Relaxed structures: Sb(0001) on KBr(110) (rock salt structure)

The metal film is strained to fit the substrate, and the learned potential PET-MAD placed it. DFT then relaxed the substrate's upper half and the film's two nearest planes, with the rest of the film rigid.

The interface (16 Br, 16 K and 42 Sb atoms), relaxed in r2SCAN+rVV10:
74
Lattice="4.6221 0 0 0 26.1465 0 0 0 30.4317" pbc="T T F"
Br 0.005 3.266 5.5
K 4.619 6.532 5.529
Br 0.005 9.803 5.5
K 4.619 13.068 5.529
Br 0.005 16.339 5.5
K 4.619 19.605 5.529
Br 0.005 22.876 5.5
K 4.619 26.142 5.529
Br 2.311 0 7.754
K 2.311 3.268 7.754
Br 2.311 6.537 7.754
K 2.311 9.805 7.754
Br 2.311 13.073 7.754
K 2.311 16.341 7.754
Br 2.311 19.61 7.754
K 2.311 22.878 7.754
Br 0.005 9.82 10.127
Br 4.621 16.35 10.119
K 0.005 0.012 10.209
Br 0.003 3.284 10.187
K 0.058 6.542 10.213
K 0.022 13.085 10.202
K 4.599 19.628 10.203
Br 0.012 22.886 10.174
K 2.313 9.835 12.327
K 2.31 16.358 12.312
K 2.31 3.292 12.435
K 2.335 22.888 12.411
Br 2.319 0.013 12.5
Br 2.413 6.578 12.527
Br 2.351 13.1 12.531
Br 2.268 19.613 12.513
Sb 3.475 1.882 15.823
Sb 0.794 5.561 15.817
Sb 0.142 13.052 15.804
Sb 4.134 20.541 15.792
Sb 2.805 9.34 15.891
Sb 2.133 16.791 15.907
Sb 1.47 24.238 15.855
Sb 1.281 0.621 17.259
Sb 3.214 4.361 17.326
Sb 0.605 8.064 17.298
Sb 2.556 11.856 17.314
Sb 4.552 15.533 17.333
Sb 1.93 19.328 17.281
Sb 3.897 23.011 17.331
Sb 0.772 3.248 19.593
Sb 2.753 6.983 19.593
Sb 0.112 10.719 19.593
Sb 2.093 14.454 19.593
Sb 4.074 18.189 19.593
Sb 1.433 21.924 19.593
Sb 3.413 25.66 19.593
Sb 3.193 2.003 21.103
Sb 0.552 5.738 21.103
Sb 2.533 9.474 21.103
Sb 4.514 13.209 21.103
Sb 1.873 16.944 21.103
Sb 3.854 20.679 21.103
Sb 1.212 24.414 21.103
Sb 0.992 0.758 23.374
Sb 2.973 4.493 23.374
Sb 0.332 8.229 23.374
Sb 2.313 11.964 23.374
Sb 4.294 15.699 23.374
Sb 1.653 19.434 23.374
Sb 3.633 23.169 23.374
Sb 0.772 3.248 24.884
Sb 2.753 6.983 24.884
Sb 0.112 10.719 24.884
Sb 2.093 14.454 24.884
Sb 4.074 18.189 24.884
Sb 1.433 21.924 24.884
Sb 3.413 25.66 24.884

The substrate's slab alone (16 Br and 16 K atoms), relaxed in r2SCAN+rVV10:
32
Lattice="4.6221 0 0 0 26.1465 0 0 0 30.4317" pbc="T T F"
Br 0.005 3.266 5.5
K 4.619 6.532 5.529
Br 0.005 9.803 5.5
K 4.619 13.068 5.529
Br 0.005 16.339 5.5
K 4.619 19.605 5.529
Br 0.005 22.876 5.5
K 4.619 26.142 5.529
Br 2.311 0 7.754
K 2.311 3.268 7.754
Br 2.311 6.537 7.754
K 2.311 9.805 7.754
Br 2.311 13.073 7.754
K 2.311 16.341 7.754
Br 2.311 19.61 7.754
K 2.311 22.878 7.754
Br 0.003 3.279 10.132
Br 0.005 9.817 10.119
Br 0 16.351 10.118
Br 0 22.886 10.13
K 0.001 0.01 10.162
K 0.003 6.544 10.162
K 0 13.084 10.162
K 4.621 19.622 10.161
K 2.317 3.28 12.341
K 2.319 9.822 12.317
K 2.311 16.358 12.314
K 2.312 22.892 12.337
Br 2.312 0.012 12.414
Br 2.314 6.557 12.416
Br 2.309 13.09 12.423
Br 2.31 19.62 12.419

The substrate's slab alone (16 Br and 16 K atoms), relaxed in r2SCAN+rVV10:
32
Lattice="4.6221 0 0 0 26.1465 0 0 0 30.4317" pbc="T T F"
Br 0.005 3.266 5.5
K 4.619 6.532 5.529
Br 0.005 9.803 5.5
K 4.619 13.068 5.529
Br 0.005 16.339 5.5
K 4.619 19.605 5.529
Br 0.005 22.876 5.5
K 4.619 26.142 5.529
Br 2.311 0 7.754
K 2.311 3.268 7.754
Br 2.311 6.537 7.754
K 2.311 9.805 7.754
Br 2.311 13.073 7.754
K 2.311 16.341 7.754
Br 2.311 19.61 7.754
K 2.311 22.878 7.754
K 0 0 10.065
Br 0 3.268 10.065
K 0 6.537 10.065
Br 0 9.805 10.065
K 0 13.073 10.065
Br 0 16.341 10.065
K 0 19.61 10.065
Br 0 22.878 10.065
K 2.309 3.263 12.29
Br 2.309 6.531 12.312
K 2.309 9.8 12.29
Br 2.309 13.068 12.312
K 2.309 16.336 12.29
Br 2.309 19.605 12.312
K 2.309 22.873 12.29
Br 2.309 26.141 12.312

The strained film alone (42 Sb atoms), relaxed in r2SCAN+rVV10:
42
Lattice="4.6221 0 0 0 26.1465 0 0 0 30.4317" pbc="T T F"
Sb 3.642 1.929 14.605
Sb 1 5.665 14.605
Sb 2.981 9.4 14.605
Sb 0.34 13.135 14.605
Sb 2.321 16.87 14.605
Sb 4.302 20.605 14.605
Sb 1.661 24.34 14.605
Sb 1.439 0.696 16.066
Sb 3.419 4.431 16.066
Sb 0.778 8.166 16.066
Sb 2.759 11.901 16.066
Sb 0.118 15.636 16.066
Sb 2.099 19.372 16.066
Sb 4.08 23.107 16.066
Sb 0.963 3.319 18.319
Sb 2.944 7.054 18.319
Sb 0.303 10.789 18.319
Sb 2.284 14.524 18.319
Sb 4.265 18.26 18.319
Sb 1.624 21.995 18.319
Sb 3.604 25.73 18.319
Sb 3.384 2.074 19.829
Sb 0.743 5.809 19.829
Sb 2.724 9.544 19.829
Sb 0.083 13.279 19.829
Sb 2.064 17.015 19.829
Sb 4.045 20.75 19.829
Sb 1.403 24.485 19.829
Sb 1.183 0.829 22.1
Sb 3.164 4.564 22.1
Sb 0.523 8.299 22.1
Sb 2.504 12.034 22.1
Sb 4.485 15.77 22.1
Sb 1.844 19.505 22.1
Sb 3.824 23.24 22.1
Sb 0.963 3.319 23.61
Sb 2.944 7.054 23.61
Sb 0.303 10.789 23.61
Sb 2.284 14.524 23.61
Sb 4.265 18.26 23.61
Sb 1.624 21.995 23.61
Sb 3.604 25.73 23.61
